Relaxed structures from a DFT study of a regular Zn-O bond near the interface of amorphous Al2O3 on amorphous In3GaZn2O8

They can include metastable forms and reference structures, such as a clean host or a free molecule. Learned potentials proposed many of the starting structures, and made any amorphous part.

A reaction's end (Al52Ga10H2In30O158Zn20), relaxed in r2SCAN:
272
Lattice="11 0 0 0 11 0 0 0 26.1985" pbc="T T T"
O 7.546 9.482 0.243
O 0.326 10.049 0.212
In 8.266 3.488 0.418
O 5.563 7.184 0.638
In 2.621 3.82 0.707
Zn 6.935 0.234 0.828
Zn 3.561 0.37 0.754
O 9.218 5.17 1.046
Ga 5.774 5.292 1.053
In 3.487 7.49 1.108
In 9.389 9.096 1.096
O 5.997 3.193 1.163
O 1.324 7.723 1.157
O 3.9 5.264 1.449
In 0.075 6.035 1.429
Zn 0.032 2.428 1.661
O 3.27 9.703 1.729
O 9.154 2.245 1.792
O 3.3 2.061 1.906
Zn 1.335 9.715 1.967
O 1.065 3.964 2.298
O 5.859 0.114 2.445
O 9.451 7.486 2.428
O 0.876 0.792 2.577
O 8.86 10.51 2.589
In 5.347 2.127 2.808
O 6.524 5.651 2.785
Zn 8.46 5.716 2.751
O 3.937 7.304 3.171
Ga 10.333 0.101 3.514
Ga 2.346 1.566 3.474
Zn 4.186 5.231 3.456
Zn 8.869 2.745 3.602
O 0.583 6.521 3.626
O 0.251 9.442 3.643
In 4.296 9.485 3.567
O 7.161 1.966 3.974
O 9.458 4.52 4.053
Ga 10.205 7.741 4.139
O 4.728 3.538 4.211
O 6.159 8.937 4.222
In 7.277 10.707 4.172
O 3.569 0.402 4.269
In 0.67 4.454 4.334
Zn 2.324 7.144 4.302
O 10.059 1.497 4.631
In 6.445 6.912 4.608
O 2.686 5.313 4.838
O 1.784 2.594 4.896
O 8.559 7.145 5.039
O 2.961 8.743 5.233
Zn 1.189 9.503 5.388
O 8.848 10.162 5.599
In 6.317 2.891 5.652
O 6.87 5.008 5.705
O 10.864 8.105 5.918
O 6.342 0.486 6.003
Zn 4.314 0.51 6.054
In 8.979 4.994 6.098
In 3.148 3.909 6.212
O 0.139 4.853 6.329
O 5.166 6.941 6.289
In 9.175 1.04 6.497
Zn 1.183 1.604 6.525
O 4.516 2.385 6.62
O 8.143 2.952 6.76
In 8.896 8.416 6.88
O 1.184 10.671 6.875
Zn 0.41 6.577 7.084
In 3.896 8.27 7.139
Zn 5.874 5.49 7.338
O 10.624 1.999 7.528
O 4.295 10.313 7.624
O 2.13 2.847 7.743
O 9.384 6.43 7.68
O 1.804 7.77 7.883
O 7.175 8.736 8.02
In 6.435 10.756 8.011
O 4.181 4.726 8.087
Ga 0.944 9.478 8.226
O 8.367 0.546 8.396
In 4.001 2.549 8.71
O 10.188 9.153 8.798
O 5.954 1.715 8.913
In 7.79 2.77 8.864
O 6.841 4.82 8.928
In 0.391 3.029 9.111
Zn 8.646 5.598 9.273
O 4.378 8.044 9.261
O 9.452 3.85 9.718
Zn 2.3 7.503 9.828
O 1.813 9.659 9.854
In 3.95 10.119 9.878
O 3.252 1.088 10.013
In 6.572 8.179 9.957
In 4.838 5.197 10.065
In 9.275 0.067 10.184
O 6.073 10.229 10.204
Ga 10.173 8.046 10.346
O 10.851 1.353 10.397
O 1.845 3.738 10.401
O 8.517 7.2 10.426
O 0.546 6.901 10.625
Zn 1.489 0.44 10.676
O 4.643 3.244 10.726
Zn 5.965 1.618 10.92
O 7.96 1.661 10.882
O 3.216 6.301 11.065
O 6.029 6.485 11.169
O 9.864 9.509 11.524
Ga 3.01 2.739 11.569
In 9.251 2.935 11.857
In 1.439 5.303 11.858
O 3.732 9.529 12.009
Zn 7.889 6.364 12.149
O 2.104 1.287 12.331
In 4.495 7.474 12.301
O 10.849 4.005 12.439
O 7.967 4.512 12.606
O 5.299 1.232 12.683
O 6.259 8.581 12.652
Zn 5.515 10.349 12.781
O 2.904 4.069 12.853
O 10.012 1.385 13.299
Ga 9.919 8.954 13.301
O 8.701 7.552 13.499
Ga 0.832 1.431 13.607
In 2.452 9.461 13.639
O 0.621 8.367 13.728
O 0.917 5.652 14.037
O 3.398 7.523 14.001
Ga 5.883 2.045 14.199
O 5.677 3.892 14.241
Al 10.958 4.214 14.168
Al 7.523 4.199 14.285
Zn 3.842 4.48 14.371
O 7.694 2.399 14.469
In 7.129 8.508 14.569
O 1.303 10.936 14.574
O 0.925 2.866 14.746
O 6.335 10.449 14.663
O 9.394 9.909 14.819
Al 0.746 7.086 14.952
O 9.444 4.476 15.057
In 9.139 1.065 15.212
O 7.274 5.692 15.351
O 3.064 9.384 15.712
Al 3.634 7.634 15.847
O 5.232 1.568 15.922
O 4.037 5.765 15.896
O 10.202 7.246 15.861
O 5.611 7.678 15.926
Al 8.96 5.968 15.958
O 1.915 6.895 16.227
Al 6.13 0.058 16.281
O 2.995 3.525 16.284
Al 9.754 8.951 16.31
Al 1.816 10.518 16.264
Al 5.757 5.85 16.381
Al 1.221 2.638 16.508
O 8.068 8.451 16.617
O 10.381 2.05 16.698
Al 2.361 5.194 16.686
O 7.814 0.386 16.786
O 2.055 1.136 16.872
Al 4.525 2.866 16.949
O 0.275 9.717 16.929
O 0.631 4.32 17.027
O 5.719 4.179 17.215
Al 9.763 3.585 17.37
O 5.481 9.846 17.387
O 8.873 5.168 17.541
Al 6.52 8.275 17.479
O 8.023 2.886 17.81
O 3.847 7.749 17.861
O 6.598 6.413 17.957
Al 7.245 4.456 18.108
O 2.575 10.254 18.21
Al 7.895 1.231 18.334
Al 4.072 9.404 18.34
O 4.189 2.037 18.448
O 2.53 5.306 18.442
Al 2.525 1.134 18.703
Al 0.815 9.625 18.665
O 1.414 2.583 18.788
Al 2.687 6.967 18.941
Al 1.083 4.381 19.071
O 6.448 0.62 19.165
O 10.179 3.502 19.17
O 1.307 8.009 19.158
O 6.801 8.563 19.237
O 10.126 9.101 19.259
O 9.304 0.891 19.357
O 0.017 5.767 19.439
O 0.77 0.217 19.544
Al 10.864 1.86 19.518
Al 7.185 6.831 19.681
O 7.469 4.756 19.863
Al 9.407 5.053 19.936
Al 10.64 7.45 19.904
Al 5.048 1.567 19.961
O 8.896 6.826 20.027
O 4.501 9.379 20.135
Al 9.441 10.359 20.25
Al 6.348 10.014 20.281
O 3.324 0.897 20.392
O 3.392 6.798 20.548
O 1.807 4.326 20.898
O 5.899 6.419 20.857
O 5.882 2.856 20.96
O 7.937 10.229 21.069
O 0.415 1.913 21.258
Al 6.105 4.664 21.306
Al 4.789 7.787 21.29
Al 0.923 0.199 21.448
O 5.532 0.384 21.384
Al 3.764 10.507 21.478
O 9.793 4.653 21.621
Al 2.912 5.509 21.642
O 0.129 7.438 21.619
O 2.053 9.836 21.55
O 10.387 10.399 21.715
O 6.125 8.806 21.965
Al 1.35 3.1 22.079
O 4.345 4.601 22.2
Al 6.483 1.689 22.28
Al 1.672 8.155 22.391
Al 0.071 5.755 22.523
O 3.588 8.262 22.589
O 8.146 2.271 22.661
Al 7.517 9.575 22.653
O 7.14 4.855 22.824
O 1.849 6.293 22.815
O 2.787 2.41 22.947
Al 8.769 4.074 22.948
O 0.573 4.019 23.332
O 3.939 10.909 23.305
O 0.969 0.439 23.418
O 8.939 8.874 23.445
Al 10.401 9.971 23.403
Al 4.164 3.407 23.5
O 7 0.08 23.57
O 5.584 2.369 23.682
O 9.798 5.897 23.773
Al 2.602 0.862 23.862
O 0.71 8.807 23.862
O 4.974 6.433 24.111
Al 8.489 1.471 24.244
Al 6.526 5.758 24.247
Al 4.109 7.902 24.217
Al 9.209 7.376 24.423
Al 5.378 10.811 24.352
O 9.764 0.263 24.53
O 9.254 3.376 24.575
H 2.041 3.272 24.757
O 7.514 7.124 24.844
O 5.345 9.104 24.82
Al 10.989 3.803 24.981
H 1.809 2.693 25.16
O 4.087 3.474 25.298
Al 0.426 0.576 25.364
O 2.781 8.05 25.35
O 2.261 0.697 25.555
Al 5.685 2.592 25.602
O 6.618 4.624 25.603
Al 0.98 8.4 25.628
O 7.44 1.761 25.667
O 5.141 0.775 25.831
O 10.223 7.761 25.811
Al 6.516 8.223 25.825
O 0.112 2.232 25.91
O 0.945 4.895 26.015

A reaction's end (Al52Ga10H2In30O158Zn20), relaxed in r2SCAN:
272
Lattice="11 0 0 0 11 0 0 0 26.1985" pbc="T T T"
H 1.217 2.522 0.183
O 7.527 9.393 0.244
O 0.293 9.936 0.207
In 8.418 3.417 0.321
In 2.537 3.757 0.619
O 5.541 7.043 0.648
Zn 3.434 0.364 0.728
Zn 6.929 0.156 0.883
O 9.196 5.177 1.043
Ga 5.758 5.138 1.103
In 3.456 7.379 1.127
In 9.399 9.059 1.102
O 6.026 3.095 1.197
O 1.3 7.685 1.197
Zn 0.242 2.398 1.514
O 3.866 5.142 1.452
In 0.082 5.98 1.564
O 9.39 2.275 1.734
O 3.268 9.653 1.707
O 3.334 1.984 1.956
Zn 1.328 9.675 1.95
O 1.026 4.098 2.33
O 5.868 0.038 2.495
O 9.434 7.469 2.465
O 8.841 10.525 2.548
O 0.909 0.769 2.567
Zn 8.431 5.687 2.741
In 5.335 2.055 2.832
O 6.5 5.581 2.817
O 3.93 7.245 3.178
Ga 10.336 0.126 3.448
Zn 4.133 5.152 3.448
Ga 2.37 1.509 3.503
Zn 8.914 2.731 3.525
In 4.303 9.448 3.542
O 0.22 9.45 3.645
O 0.566 6.542 3.726
O 7.204 1.952 3.939
O 9.437 4.511 4.062
O 4.72 3.484 4.24
Ga 10.18 7.756 4.178
O 6.153 8.898 4.246
In 7.285 10.67 4.19
O 3.579 0.345 4.307
Zn 2.331 7.12 4.337
In 0.655 4.437 4.375
O 10.057 1.481 4.615
In 6.42 6.872 4.619
O 1.79 2.561 4.903
O 2.682 5.285 4.863
O 8.54 7.136 5.076
O 2.967 8.721 5.242
Zn 1.193 9.499 5.368
In 6.349 2.86 5.635
O 8.831 10.149 5.622
O 6.852 4.984 5.724
O 6.363 0.497 6.008
O 10.851 8.131 5.961
Zn 4.33 0.492 6.072
In 8.964 5.004 6.099
In 3.185 3.862 6.194
O 5.175 6.932 6.326
O 0.116 4.833 6.368
In 9.182 1.039 6.484
Zn 1.208 1.573 6.539
O 4.551 2.364 6.651
O 8.164 2.951 6.772
In 8.881 8.414 6.903
O 1.243 10.646 6.874
Zn 0.4 6.575 7.087
In 3.895 8.264 7.151
Zn 5.873 5.468 7.359
O 10.649 1.926 7.56
O 4.319 10.305 7.645
O 2.142 2.844 7.746
O 9.376 6.435 7.7
O 1.803 7.757 7.903
In 6.446 10.772 8.031
O 4.186 4.715 8.116
O 7.176 8.754 8.053
Ga 0.946 9.468 8.223
O 8.373 0.562 8.404
In 4.015 2.558 8.725
O 10.191 9.172 8.825
O 5.966 1.722 8.943
In 7.804 2.778 8.872
O 6.851 4.821 8.958
In 0.403 3.038 9.095
Zn 8.652 5.609 9.292
O 4.374 8.046 9.286
O 9.475 3.863 9.729
Zn 2.3 7.505 9.844
O 1.814 9.673 9.857
In 3.95 10.132 9.877
O 3.253 1.104 10.026
In 6.57 8.19 9.975
In 4.843 5.211 10.082
In 9.293 0.088 10.183
O 6.069 10.237 10.244
O 10.853 1.389 10.437
O 1.832 3.743 10.425
Ga 10.176 8.062 10.367
O 8.521 7.211 10.453
Zn 1.488 0.455 10.675
O 0.549 6.918 10.661
O 4.646 3.26 10.751
Zn 5.984 1.657 10.942
O 7.979 1.688 10.901
O 3.215 6.306 11.092
O 6.03 6.5 11.197
O 9.854 9.531 11.541
Ga 3.013 2.745 11.579
In 9.284 2.964 11.862
In 1.438 5.308 11.879
O 3.741 9.552 12.013
Zn 7.893 6.384 12.172
O 2.113 1.287 12.343
In 4.49 7.498 12.309
O 10.847 4.049 12.513
O 7.986 4.536 12.643
O 5.308 1.26 12.701
O 6.258 8.6 12.675
Zn 5.536 10.377 12.749
O 2.897 4.064 12.879
O 10.023 1.423 13.328
Ga 9.923 8.986 13.315
O 8.709 7.574 13.54
Ga 0.845 1.462 13.617
In 2.463 9.511 13.636
O 0.632 8.404 13.719
O 3.394 7.567 14.014
O 0.963 5.671 14.094
Ga 5.888 2.069 14.216
Al 10.99 4.241 14.247
O 5.671 3.918 14.27
Al 7.516 4.221 14.31
Zn 3.833 4.513 14.387
O 7.696 2.43 14.512
In 7.133 8.56 14.575
O 1.304 10.963 14.585
O 6.352 10.501 14.673
O 0.94 2.864 14.787
O 9.4 9.955 14.832
Al 0.769 7.138 14.951
O 9.457 4.493 15.137
In 9.175 1.123 15.242
O 7.275 5.72 15.368
O 3.099 9.446 15.717
Al 3.638 7.686 15.848
O 4.021 5.81 15.914
Al 8.96 6.053 15.945
O 10.227 7.303 15.86
O 5.621 7.715 15.939
O 5.24 1.611 15.951
Al 6.154 0.109 16.289
O 2.994 3.584 16.342
O 1.918 6.981 16.251
Al 9.772 8.999 16.315
Al 1.838 10.565 16.261
Al 5.746 5.887 16.381
Al 1.252 2.685 16.564
O 8.088 8.473 16.625
Al 2.295 5.25 16.678
O 7.834 0.454 16.806
O 10.409 2.103 16.784
O 2.103 1.171 16.885
O 0.596 4.414 16.9
O 0.295 9.77 16.927
Al 4.537 2.918 16.971
O 5.737 4.229 17.233
Al 9.823 3.731 17.293
O 5.519 9.892 17.398
Al 6.539 8.313 17.482
O 8.913 5.297 17.554
O 8.085 2.997 17.809
O 3.844 7.814 17.848
O 6.599 6.452 17.973
Al 7.284 4.551 18.09
O 2.582 10.282 18.235
Al 7.904 1.343 18.324
Al 4.093 9.466 18.326
O 4.22 2.103 18.484
O 2.377 5.405 18.451
Al 2.545 1.185 18.721
O 1.428 2.667 18.709
Al 0.815 9.7 18.66
Al 2.672 7.052 18.907
O 6.479 0.687 19.177
O 10.282 3.7 19.17
O 1.234 8.027 19.155
O 6.819 8.595 19.247
O 10.093 9.209 19.221
Al 1.139 4.403 19.279
O 9.303 1.034 19.373
O 0.799 0.31 19.509
Al 10.887 1.945 19.459
Al 7.205 6.867 19.684
O 7.492 4.809 19.865
Al 5.096 1.633 19.995
O 8.955 6.852 19.962
Al 10.614 7.612 19.977
Al 9.37 5.064 20.061
O 4.508 9.457 20.113
O 0.161 5.806 20.178
Al 9.421 10.482 20.215
Al 6.351 10.062 20.277
O 3.351 0.99 20.422
O 3.513 6.812 20.436
O 2.067 4.186 20.854
O 5.981 6.454 20.924
O 6.012 2.863 21.018
O 7.942 10.271 21.078
O 0.439 2.022 21.197
Al 4.812 7.823 21.247
Al 6.15 4.681 21.344
O 5.559 0.428 21.412
Al 0.928 0.279 21.473
Al 3.022 5.513 21.532
O 2.105 9.892 21.515
Al 3.798 10.594 21.487
O 10.399 10.463 21.634
O 0.006 7.922 21.707
O 9.6 4.641 21.758
O 6.078 8.872 21.906
Al 1.452 3.09 22.109
O 4.412 4.613 22.191
Al 0.112 5.824 22.152
Al 6.522 1.668 22.373
O 1.825 6.425 22.442
Al 1.79 8.268 22.378
O 3.642 8.221 22.604
Al 7.49 9.51 22.617
O 8.233 2.071 22.907
O 7.145 4.749 22.881
Al 10.336 9.29 22.939
O 2.836 2.486 23.048
Al 8.687 3.812 23.002
O 8.765 8.431 23.138
O 0.719 4.222 23.177
O 1.058 0.601 23.274
O 3.953 10.926 23.331
Al 4.209 3.458 23.555
O 5.621 2.386 23.723
O 10.309 6.234 23.731
O 6.995 10.922 23.653
Al 2.638 0.94 23.911
O 0.84 8.867 23.88
O 4.955 6.3 24.142
Al 4.105 7.782 24.242
O 9.72 10.5 24.199
Al 8.588 0.909 24.35
Al 6.505 5.626 24.306
Al 5.347 10.693 24.414
Al 9.155 7.299 24.455
O 9.427 3.925 24.623
Al 10.968 4.849 24.626
O 5.332 8.976 24.846
O 7.515 6.953 24.93
Al 0.339 0.12 24.955
H 10.396 2.449 24.953
O 10.198 1.543 25.22
O 4.045 3.38 25.327
O 2.757 7.886 25.351
O 2.112 0.55 25.507
Al 5.72 2.531 25.635
O 6.595 4.449 25.606
O 7.52 1.626 25.68
Al 0.957 8.299 25.652
O 5.118 0.713 25.849
O 10.171 7.733 25.799
Al 6.504 8.105 25.879
O 1.01 5.139 25.964

A reaction's end (Al52Ga10H2In30O158Zn20), relaxed in r2SCAN:
272
Lattice="11 0 0 0 11 0 0 0 26.1985" pbc="T T T"
H 9.23 0.246 0.247
O 0.395 10.076 0.162
O 7.497 9.433 0.295
In 8.239 3.527 0.39
In 2.559 3.735 0.648
O 5.518 7.143 0.622
Zn 6.827 0.194 0.767
Zn 3.576 0.341 0.764
H 9.185 0.65 0.883
O 9.218 5.201 0.995
Ga 5.72 5.263 1.056
In 3.444 7.447 1.101
O 1.295 7.722 1.149
In 9.356 9.082 1.139
O 5.969 3.19 1.151
O 3.845 5.207 1.432
In 0.098 6.006 1.437
Zn 0.055 2.409 1.634
O 3.266 9.676 1.73
O 9.178 2.323 1.774
O 3.289 2.027 1.92
Zn 1.325 9.724 1.944
O 1.037 3.978 2.276
O 5.84 0.107 2.44
O 9.454 7.461 2.444
O 0.847 0.782 2.587
Zn 8.462 5.698 2.724
O 8.871 10.437 2.71
In 5.343 2.119 2.801
O 6.526 5.631 2.763
O 3.923 7.266 3.158
Zn 4.136 5.188 3.43
Ga 2.34 1.528 3.482
Ga 10.35 0.055 3.596
Zn 8.875 2.725 3.608
O 0.586 6.501 3.632
In 4.286 9.45 3.563
O 0.29 9.415 3.656
O 7.164 1.949 3.964
O 9.451 4.512 4.042
O 4.726 3.521 4.211
Ga 10.21 7.719 4.152
O 6.155 8.91 4.209
In 7.269 10.683 4.189
O 3.539 0.354 4.288
In 0.662 4.431 4.332
Zn 2.323 7.12 4.309
In 6.442 6.883 4.595
O 10.065 1.496 4.652
O 2.675 5.286 4.838
O 1.781 2.576 4.892
O 8.556 7.134 5.053
O 2.981 8.703 5.246
Zn 1.219 9.472 5.403
In 6.32 2.869 5.648
O 8.86 10.157 5.63
O 6.867 4.985 5.696
O 10.87 8.089 5.925
O 6.339 0.471 6.003
Zn 4.308 0.488 6.059
In 8.975 4.993 6.091
In 3.155 3.89 6.208
O 0.128 4.838 6.326
O 5.184 6.927 6.293
In 9.176 1.035 6.517
Zn 1.186 1.592 6.531
O 4.518 2.365 6.62
O 8.142 2.943 6.765
In 8.899 8.407 6.892
O 1.2 10.656 6.877
Zn 0.411 6.56 7.091
In 3.911 8.248 7.151
Zn 5.883 5.473 7.337
O 10.634 1.976 7.548
O 4.301 10.296 7.631
O 2.132 2.843 7.744
O 9.386 6.42 7.686
O 1.807 7.756 7.89
O 7.178 8.732 8.033
In 6.437 10.749 8.02
O 4.187 4.715 8.085
Ga 0.948 9.467 8.23
O 8.364 0.544 8.414
In 4.003 2.544 8.711
O 10.192 9.145 8.801
O 5.955 1.711 8.916
In 7.789 2.769 8.872
O 6.845 4.816 8.933
In 0.394 3.025 9.118
Zn 8.65 5.594 9.28
O 4.384 8.033 9.271
O 9.455 3.846 9.725
Zn 2.297 7.497 9.836
O 1.815 9.653 9.859
In 3.951 10.113 9.879
O 3.253 1.083 10.011
In 6.576 8.178 9.97
In 4.838 5.198 10.064
In 9.276 0.072 10.199
O 6.072 10.228 10.213
O 10.854 1.353 10.412
O 1.846 3.738 10.406
O 8.519 7.196 10.433
Ga 10.174 8.044 10.351
O 0.546 6.898 10.635
Zn 1.492 0.437 10.678
O 4.643 3.243 10.726
Zn 5.964 1.616 10.922
O 7.959 1.665 10.893
O 3.217 6.298 11.071
O 6.031 6.48 11.177
O 9.864 9.509 11.527
Ga 3.014 2.74 11.573
In 9.253 2.939 11.865
In 1.441 5.302 11.866
O 3.737 9.53 12.009
Zn 7.892 6.365 12.157
O 2.109 1.287 12.333
In 4.498 7.474 12.305
O 10.849 4.011 12.451
O 7.974 4.516 12.617
O 5.297 1.236 12.685
O 6.264 8.583 12.651
Zn 5.518 10.352 12.777
O 2.906 4.068 12.858
O 10.017 1.389 13.3
Ga 9.924 8.957 13.305
O 8.706 7.555 13.506
Ga 0.837 1.438 13.608
In 2.456 9.47 13.638
O 0.626 8.371 13.727
O 0.925 5.655 14.047
O 3.4 7.533 14.002
Ga 5.888 2.048 14.198
O 5.681 3.895 14.244
Al 10.962 4.22 14.18
Al 7.524 4.203 14.293
Zn 3.845 4.479 14.376
O 7.7 2.403 14.47
In 7.134 8.517 14.569
O 1.304 10.941 14.573
O 6.343 10.459 14.661
O 0.928 2.87 14.751
O 9.399 9.916 14.821
Al 0.752 7.094 14.955
O 9.45 4.48 15.077
In 9.148 1.072 15.214
O 7.277 5.697 15.354
O 3.071 9.397 15.712
Al 3.639 7.646 15.846
O 5.239 1.576 15.923
O 4.041 5.775 15.894
O 10.209 7.256 15.864
O 5.616 7.688 15.923
Al 8.961 5.983 15.963
O 1.922 6.909 16.23
Al 6.139 0.069 16.28
O 3 3.535 16.282
Al 9.76 8.96 16.314
Al 1.82 10.528 16.262
Al 5.759 5.86 16.382
Al 1.224 2.647 16.515
O 8.074 8.454 16.617
O 10.384 2.061 16.703
Al 2.366 5.206 16.682
O 7.824 0.394 16.785
O 2.059 1.145 16.871
Al 4.53 2.875 16.948
O 0.281 9.73 16.929
O 0.635 4.335 17.022
O 5.721 4.19 17.218
Al 9.765 3.603 17.361
O 5.489 9.856 17.383
O 8.874 5.187 17.548
Al 6.524 8.285 17.477
O 8.026 2.902 17.803
O 3.854 7.764 17.856
O 6.597 6.426 17.958
Al 7.248 4.47 18.109
O 2.581 10.267 18.213
Al 7.902 1.247 18.329
Al 4.078 9.419 18.334
O 4.188 2.045 18.446
O 2.535 5.32 18.438
Al 2.524 1.146 18.705
Al 0.822 9.642 18.667
O 1.415 2.599 18.778
Al 2.689 6.984 18.93
Al 1.085 4.398 19.065
O 6.452 0.638 19.154
O 10.182 3.519 19.166
O 1.308 8.022 19.15
O 6.806 8.579 19.234
O 10.13 9.121 19.256
O 9.309 0.91 19.357
O 0.019 5.784 19.431
O 0.777 0.238 19.541
Al 10.867 1.878 19.515
Al 7.188 6.847 19.68
O 7.472 4.772 19.864
Al 9.411 5.069 19.932
Al 10.64 7.467 19.895
Al 5.051 1.585 19.956
O 8.899 6.842 20.023
O 4.51 9.401 20.128
Al 9.454 10.38 20.249
Al 6.356 10.037 20.271
O 3.321 0.921 20.4
O 3.398 6.822 20.536
O 5.875 2.882 20.949
O 1.808 4.343 20.883
O 5.903 6.439 20.858
O 7.946 10.244 21.062
O 0.414 1.932 21.258
Al 6.104 4.684 21.301
Al 4.792 7.808 21.285
O 5.544 0.41 21.373
Al 0.939 0.22 21.455
O 2.057 9.842 21.524
Al 3.766 10.518 21.467
O 9.805 4.673 21.621
Al 2.909 5.531 21.623
O 0.12 7.46 21.611
O 10.4 10.419 21.715
O 6.126 8.829 21.964
Al 1.341 3.128 22.074
O 4.336 4.625 22.19
Al 6.463 1.73 22.282
Al 1.671 8.178 22.374
Al 0.074 5.788 22.52
O 3.591 8.286 22.582
Al 7.518 9.601 22.645
O 8.129 2.314 22.659
O 7.147 4.879 22.817
O 1.853 6.325 22.794
O 2.747 2.463 22.981
Al 8.78 4.106 22.952
O 0.603 4.064 23.327
O 3.958 10.935 23.279
O 1.031 0.446 23.406
Al 10.402 9.983 23.399
Al 4.114 3.455 23.506
O 8.928 8.902 23.459
O 6.998 0.099 23.568
O 5.549 2.423 23.671
O 9.795 5.918 23.775
O 0.704 8.814 23.846
Al 2.651 0.914 23.859
O 4.952 6.43 24.098
Al 8.5 1.515 24.224
Al 6.504 5.76 24.232
Al 4.087 7.899 24.211
Al 5.378 10.793 24.334
Al 9.193 7.395 24.43
O 9.819 0.345 24.464
O 9.3 3.375 24.577
O 7.499 7.111 24.846
O 5.333 9.093 24.819
Al 0.032 3.848 24.959
Al 0.524 0.612 25.312
O 3.98 3.41 25.291
O 2.764 8.044 25.345
O 2.344 0.705 25.539
O 7.421 1.812 25.626
Al 5.663 2.609 25.576
O 6.55 4.598 25.569
Al 0.969 8.425 25.619
O 5.158 0.764 25.815
O 10.195 7.818 25.811
Al 6.483 8.19 25.831
O 0.375 2.318 25.86
O 0.993 4.935 25.971
